Relaxed structures: amorphous Ge33Se56.3Te10.7

A learned potential made each cell by melting and quenching, and set its density. DFT then relaxed only the atoms.

A cell of the glass (Ge27Se46Te9), relaxed in r2SCAN-D3:
82
Lattice="13.807 0 0 0 13.807 0 0 0 13.807" pbc="T T T"
Ge 6.698 10.851 0.119
Se 1.524 12.857 0.094
Te 9.172 11.572 0.684
Ge 11.911 0.685 0.979
Se 7.711 0.821 1.015
Se 9.358 6.046 1.039
Se 6.596 8.64 1.016
Se 5.029 3.718 1.185
Se 4.902 11.977 1.16
Ge 2.592 8.745 1.619
Se 0.09 1.946 1.668
Se 3.263 6.379 2.261
Ge 1.494 13.731 2.3
Se 10.773 0.117 2.958
Te 4.338 10.278 3.029
Se 3.438 0.859 3.1
Se 13.139 5.319 3.215
Ge 9.147 7.016 3.203
Se 0.692 8.561 3.515
Se 10.356 9.008 3.467
Te 10.322 2.554 3.705
Ge 12.902 2.998 3.675
Ge 1.482 6.239 3.726
Se 0.151 12.476 3.749
Se 6.887 6.983 3.994
Se 10.02 5.409 4.781
Se 6.603 3.155 4.912
Ge 7.699 5.231 5.315
Se 0.362 1.947 5.371
Se 7.508 10.454 5.373
Te 3.934 13.308 5.367
Ge 1.685 9.473 5.533
Ge 1.715 11.96 5.468
Ge 9.779 9.721 5.708
Se 2.36 5.497 5.815
Se 3.842 8.624 5.83
Se 11.328 11.547 5.849
Ge 0.89 3.848 6.655
Se 0.117 8.762 7.172
Ge 6.785 3.101 7.268
Se 10.03 8.175 7.414
Se 0.739 12.533 7.549
Se 12.777 4.886 7.58
Ge 6.902 10.784 7.632
Ge 12.837 10.856 7.564
Se 7.527 5.28 7.69
Se 4.801 11.88 7.91
Se 7.939 1.115 8.039
Ge 3.724 9.553 8.201
Se 11.868 1.097 8.626
Te 2.222 2.555 8.58
Se 6.106 8.603 8.6
Te 5.072 1.879 8.693
Se 8.736 11.639 8.736
Ge 12.226 3.344 9.289
Se 1.817 6.577 9.403
Ge 9.734 1.512 9.645
Ge 9.853 9.522 9.578
Se 12.04 10.861 9.74
Se 10.06 3.832 10.136
Ge 1.955 4.49 10.442
Se 11.996 7.185 10.651
Ge 0.463 7.6 11.132
Ge 5.986 8.824 11.07
Se 13.651 3.563 11.252
Te 1.552 9.977 11.31
Se 9.358 13.738 11.39
Se 7.578 7.038 11.537
Se 6.815 10.985 11.548
Se 3.701 4.526 11.917
Se 7.531 3.258 12.15
Ge 12.246 5.602 12.541
Te 3.651 8.702 12.53
Se 4.279 0.9 12.753
Ge 8.984 1.629 13.003
Se 0.599 6.565 13.243
Se 10.124 9.53 13.233
Se 11.07 2.557 13.616
Ge 8.443 7.868 13.585
Ge 6.026 2.113 13.666
Ge 3.009 2.906 13.698
Te 12.818 12.294 13.746

A cell of the glass (Ge26Se44Te8), relaxed in r2SCAN-D3:
78
Lattice="13.5698 0 0 0 13.5698 0 0 0 13.5698" pbc="T T T"
Ge 0.565 0.882 0.084
Se 11.139 7.986 0.156
Se 1.261 9.155 0.195
Se 0.785 5.684 0.856
Se 6.312 0.914 1.026
Se 4.87 10.639 1.309
Se 4.503 6.963 1.444
Ge 2.185 7.482 1.61
Se 3.001 3.324 2.103
Se 7.947 8.597 2.278
Se 0.329 0.421 2.373
Ge 5.664 12.613 2.398
Ge 5.591 8.771 2.589
Se 9.319 2.772 2.713
Ge 11.497 13.505 2.675
Te 11.719 10.599 2.848
Ge 7.402 1.404 3.096
Se 3.564 13.114 3.371
Se 10.774 6.295 3.69
Se 1.557 8.351 3.718
Ge 3.801 1.843 3.821
Se 7.622 12.653 3.766
Ge 8.758 7.474 4.238
Ge 9.5 4.434 4.473
Ge 0.268 11.19 4.548
Se 5.969 2.467 4.656
Se 3.952 5.475 4.937
Se 5.304 8.957 4.938
Se 7.497 5.621 5.004
Ge 3.271 7.741 5.24
Te 12.396 0.01 5.276
Ge 10.792 10.368 5.278
Se 0.444 5.191 5.485
Se 2.568 1.958 5.853
Se 8.896 9.096 5.956
Se 10.262 12.549 6.143
Se 10.542 3.24 6.244
Se 12.806 9.627 6.192
Ge 2.486 4.294 6.398
Ge 12.269 4.721 6.998
Se 3.429 12.119 7.064
Se 2.27 8.379 7.321
Se 11.383 6.751 7.847
Se 6.44 0.881 8.155
Ge 3.709 10.103 8.246
Se 5.946 9.58 8.309
Ge 5.753 3.808 8.416
Ge 5.031 7.175 8.395
Se 3.227 4.502 8.616
Se 7.305 6.019 8.84
Te 13.004 11.793 8.904
Ge 4.565 13.164 8.877
Se 13.135 3.79 9.001
Se 8.884 11.914 9.096
Se 12.23 0.552 9.412
Te 2.644 1.012 9.946
Ge 12.203 5.798 9.852
Se 9.665 8.536 10.045
Ge 7.655 0.086 10.072
Se 2.887 10.311 10.508
Ge 1.464 12.254 10.454
Se 0.173 7.344 10.753
Se 4.432 7.188 10.853
Ge 6.385 5.929 11.024
Ge 9.082 10.607 11.041
Te 5.854 3.401 11.114
Se 8.942 1.572 11.342
Se 10.528 5.016 11.297
Te 5.65 12.446 11.4
Ge 11.042 0.352 11.499
Ge 9.77 7.132 11.968
Se 6.859 10.305 11.953
Te 10.982 11.528 12.547
Se 0.891 12.261 12.78
Se 7.638 6.808 12.902
Se 12.09 1.934 12.96
Ge 13.376 7.41 13.082
Te 2.868 2.113 13.44

A cell of the glass (Ge26Se45Te9), relaxed in r2SCAN-D3:
80
Lattice="13.6997 0 0 0 13.6997 0 0 0 13.6997" pbc="T T T"
Ge 8.428 6.117 0.027
Se 1.461 4.218 0.102
Se 6.484 4.776 0.122
Ge 6.059 9.094 0.139
Se 8.852 0.33 0.233
Se 12.475 1.805 0.201
Ge 8.861 11.583 0.345
Se 3.653 8.291 0.595
Te 6.074 11.531 0.652
Se 11.925 5.846 0.789
Ge 13.121 3.852 1.264
Se 7.834 8.052 1.279
Se 9.873 5.26 1.748
Se 3.487 1.172 2.21
Ge 13.636 11.441 2.307
Se 0.992 6.987 2.711
Se 11.758 10.037 2.693
Se 2.322 11.13 2.707
Se 4.417 5.046 2.792
Ge 3.365 7.118 2.752
Ge 2.269 13.338 3.579
Se 13.13 3.551 3.651
Te 13.391 13.589 3.736
Se 7.897 13.224 3.969
Ge 0.933 5.25 4.315
Ge 4.197 1.888 4.359
Se 7.706 9.631 4.361
Se 4.119 8.507 4.525
Se 6.348 2.817 4.635
Ge 3.185 4.177 4.675
Ge 11.661 9.885 5.05
Se 10.907 7.611 5.185
Se 9.936 2.495 5.346
Se 7.41 6.09 5.271
Se 3.464 0.045 5.618
Ge 7.908 1.251 5.566
Ge 8.256 11.539 5.588
Ge 8.67 8.035 5.813
Ge 5.364 7.049 5.976
Te 0.38 10.094 5.998
Se 10.512 11.492 6.359
Se 13.674 5.933 6.56
Se 4.061 5.119 6.728
Se 1.201 2.849 6.875
Ge 0.148 8.154 7.632
Te 6.63 12.015 7.562
Te 10.877 2.486 7.703
Se 7.822 0.565 7.846
Ge 1.714 4.937 8.128
Te 5.662 8.591 8.052
Te 10.402 5.13 8.29
Te 8.496 8.428 8.369
Se 0.921 13.153 8.638
Se 2.354 8.319 8.707
Ge 1.522 1.652 8.871
Se 3.815 2.113 9.243
Te 11.786 8.303 9.227
Se 12.232 10.832 9.35
Se 6.877 4.509 9.693
Se 0.065 2.993 10.262
Ge 9.116 4.642 10.516
Se 4.191 12.162 10.661
Ge 1.638 12.115 10.802
Ge 4.091 0.724 11.126
Se 1.966 8.445 11.051
Se 3.596 4.973 11.314
Se 11.602 13.671 11.318
Ge 11.072 11.42 11.364
Ge 9.071 0.649 11.49
Se 8.797 10.956 11.504
Se 5.94 8.222 11.598
Ge 5.787 4.009 11.698
Se 9.404 6.734 11.691
Se 9.858 3.07 12.002
Ge 3.841 7.223 11.984
Se 5.788 1.715 12.409
Se 2.068 0.466 12.493
Ge 0.604 2.397 12.503
Se 12.017 9.988 13.055
Se 0.262 11.118 13.661

A cell of the glass (Ge26Se44Te8), relaxed in r2SCAN-D3:
78
Lattice="13.5698 0 0 0 13.5698 0 0 0 13.5698" pbc="T T T"
Te 7.924 11.03 0.193
Ge 12.569 11.298 0.172
Se 5.687 7.527 0.524
Ge 4.192 2.112 0.576
Se 11.391 2.735 0.592
Ge 5.604 9.891 0.601
Se 11.431 6.331 0.8
Ge 0.956 0.872 1.034
Ge 11.102 0.5 1.362
Se 3.332 0.293 1.854
Ge 11.637 8.561 1.915
Se 2.097 10.149 2.056
Se 4.598 3.911 2.2
Se 1.299 4.886 2.181
Se 12.873 12.877 2.408
Ge 10.054 3.219 2.518
Se 8.082 4.442 2.49
Ge 6.71 2.368 2.718
Ge 12.64 5.664 2.689
Ge 4.383 10.145 2.701
Se 9.148 8.399 2.863
Se 9.494 0.909 3.078
Te 8.897 10.968 3.204
Se 12.92 7.721 3.818
Se 5.005 8.238 3.962
Te 1.718 1.522 4.132
Se 11.526 4.09 4.131
Se 4.965 11.839 4.279
Ge 3.866 3.02 4.411
Se 8.734 7.327 4.952
Se 5.889 2.106 5.126
Ge 5.059 9.895 5.647
Se 9.921 11.06 5.723
Se 0.248 11.798 5.796
Se 3.356 4.774 5.934
Se 0.267 2.587 6.063
Ge 8.806 9.114 6.516
Ge 12.323 10.09 6.807
Se 3.605 13.444 6.836
Se 12.071 5.658 6.978
Se 3.19 9.539 7.022
Te 8.874 1.469 7.066
Ge 2.078 3.294 7.335
Ge 2.062 11.628 7.26
Se 6.638 9.539 7.36
Ge 7.283 12.896 7.478
Se 8.521 4.937 8.173
Se 3.276 1.508 8.484
Ge 10.399 6.294 8.536
Se 0.689 8.281 8.48
Se 9.877 8.61 8.589
Ge 13.359 6.068 8.911
Ge 11.598 11.598 8.922
Ge 9.805 0.776 9.334
Se 1.565 4.565 9.328
Se 12.132 0.356 9.407
Te 8.949 11.856 9.54
Se 1.564 11.801 9.594
Te 5.87 13.311 9.855
Se 5.577 3.766 10.075
Ge 7.293 5.369 10.155
Se 6.33 7.535 10.295
Ge 0.581 9.741 10.341
Se 11.646 6.013 10.559
Ge 6.703 1.861 10.989
Se 11.954 10.257 10.975
Se 9.066 2.11 11.196
Se 8.499 5.365 12.215
Se 1.49 8.751 12.296
Te 2.411 2.771 12.357
Ge 7.342 7.421 12.426
Se 4.485 11.105 12.489
Se 1.032 12.628 12.677
Se 9.124 8.96 12.894
Se 10.713 12.782 13.021
Te 1.815 5.291 13.318
Ge 2.318 10.732 13.331
Se 6.388 1.54 13.394

A cell of the glass (Ge27Se46Te9), relaxed in r2SCAN-D3:
82
Lattice="13.807 0 0 0 13.807 0 0 0 13.807" pbc="T T T"
Ge 8.157 6.703 0.45
Se 6.361 8.277 0.635
Se 11.706 4.204 0.815
Se 0.351 6.491 0.838
Se 8.009 11.992 0.945
Se 8.926 1.917 0.965
Ge 4.444 13.263 0.994
Se 4.025 5.198 1.349
Se 2.807 8.924 1.636
Te 1.876 12.461 1.635
Se 1.4 2.767 2.195
Ge 9.801 3.785 2.182
Ge 2.328 6.639 2.181
Se 8.294 5.592 2.524
Se 5.36 1.966 2.717
Se 12.339 10.711 2.845
Ge 3.553 3.505 2.961
Ge 1.267 0.603 3.193
Ge 7.468 11.872 3.272
Ge 13.563 8.801 3.896
Se 5.146 11.975 3.88
Te 8.708 0.173 4.065
Se 8.312 9.844 4.085
Se 12.917 0.472 4.176
Se 10.35 3.24 4.426
Ge 4.794 0.461 4.509
Te 12.674 4.326 4.55
Se 1.774 6.241 4.474
Ge 12.772 11.971 4.771
Te 11.362 8.061 4.982
Se 2.555 0.657 5.17
Te 3.793 4.827 5.178
Se 0.933 10.976 5.729
Se 5.325 8.649 6.247
Se 12.225 6.059 6.324
Ge 7.396 9.851 6.284
Se 10.934 11.849 6.313
Ge 7.793 0.141 6.481
Se 7.023 4.907 6.487
Se 5.62 1.095 6.602
Ge 6.605 7.007 7.452
Se 8.655 8.269 7.509
Te 9.306 1.891 7.589
Se 7.661 11.817 7.641
Ge 0.486 11.539 8.016
Se 1.414 13.743 8.069
Se 0.98 3.836 8.219
Ge 11.886 11.636 8.479
Se 2.434 5.628 8.647
Ge 7.513 3.762 8.697
Se 9.427 5.381 9.221
Se 1.608 9.96 9.405
Se 5.76 6.652 9.618
Se 11.43 9.564 9.581
Se 4.34 2.796 9.739
Te 10.768 13.529 9.857
Se 4.357 12.601 10.038
Ge 1.929 2.712 10.082
Se 0.834 0.581 10.307
Ge 7.995 7.096 10.568
Ge 13.509 9.151 10.608
Se 13.187 6.807 10.78
Ge 1.597 6.028 10.862
Ge 4.709 0.963 11.128
Se 10.429 2.712 11.26
Se 7.722 10.47 11.384
Ge 10.223 5.109 11.622
Ge 6.004 12.041 11.74
Se 3.018 7.604 11.898
Se 6.855 0.465 11.974
Se 1.384 3.953 12.023
Ge 2.454 12.434 12.051
Se 7.716 5.229 12.444
Te 11.055 12.583 12.454
Se 13.759 9.999 12.861
Se 3.194 0.923 12.963
Se 4.471 11.131 13.328
Ge 10.92 2.245 13.491
Se 12.549 0.497 13.597
Ge 1.461 8.305 13.583
Ge 7.977 9.837 13.711
Te 10.113 8.379 13.766

A cell of the glass (Ge27Se46Te9), relaxed in r2SCAN-D3:
82
Lattice="13.807 0 0 0 13.807 0 0 0 13.807" pbc="T T T"
Ge 10.515 10.38 0.244
Se 8.586 3.181 0.38
Ge 13.103 13.673 0.386
Se 13.073 11.193 0.703
Se 9.38 12.56 1.118
Se 6.33 9.76 1.175
Te 2.131 5.497 1.408
Ge 13.657 6.922 1.573
Ge 7.084 4.472 1.714
Ge 9.892 6.903 1.687
Se 5.76 13.674 1.656
Ge 7.225 11.795 1.927
Se 11.757 5.536 2.185
Se 12.221 0.991 2.273
Se 10.015 9.146 2.31
Ge 0.196 10.582 2.86
Se 5.478 3.313 3.012
Se 2.461 11.204 3.042
Se 8.2 6.027 3.116
Te 2.175 13.752 3.347
Ge 6.587 1.211 3.422
Te 3.911 6.942 3.38
Se 13.756 8.337 3.493
Se 8.901 1.569 3.573
Ge 9.767 12.889 3.705
Ge 13.443 0.005 4.062
Se 7.695 11.494 4.17
Se 0.198 3.976 4.299
Se 12.766 11.593 4.58
Te 2.449 3.067 5.068
Ge 3.51 5.474 5.392
Se 6.019 0.821 5.712
Se 12.311 0.854 5.966
Ge 8.041 2.552 6.047
Ge 12.689 3.209 6.142
Se 5.586 4.903 6.447
Se 10.707 4.567 6.493
Ge 7.963 13.051 6.655
Se 1.882 6.202 6.942
Se 1.864 10.265 6.943
Se 9.113 1.129 7.665
Ge 2.747 8.206 7.755
Se 12.087 9.532 7.786
Se 5.076 8.471 7.98
Se 6.29 11.981 8.332
Se 13.511 3.389 8.367
Ge 5.677 6.207 8.413
Ge 11.429 4.418 8.773
Ge 0.37 10.008 8.808
Se 8.032 6.359 8.944
Te 4.215 0.162 9.049
Se 6.557 2.669 9.281
Se 2.685 2.279 9.49
Se 9.952 11.974 9.678
Se 1.54 8.138 9.831
Te 10.572 9.479 9.802
Se 11.87 6.488 9.914
Ge 7.998 4.327 10.167
Ge 7.66 11.833 10.233
Se 10.083 3.199 10.285
Ge 4.552 3.34 10.415
Se 4.394 5.706 10.384
Ge 3.086 10.27 10.671
Te 0.504 11.373 10.979
Ge 0.098 0.549 11.157
Se 7.131 9.749 11.247
Se 0.017 3.493 11.444
Ge 5.174 0.181 11.514
Se 7.5 13.654 11.711
Ge 11.694 6.078 12.263
Se 11.7 0.121 12.376
Te 1.857 5.086 12.475
Se 4.762 2.274 12.568
Ge 7.839 4.814 12.632
Se 3.601 8.8 12.63
Se 4.077 12.223 12.741
Ge 5.428 10.243 12.869
Se 9.426 6.777 12.979
Se 12.268 3.95 13.133
Te 13.057 8.12 13.129
Se 1.355 0.503 13.35
Se 5.969 5.69 13.793
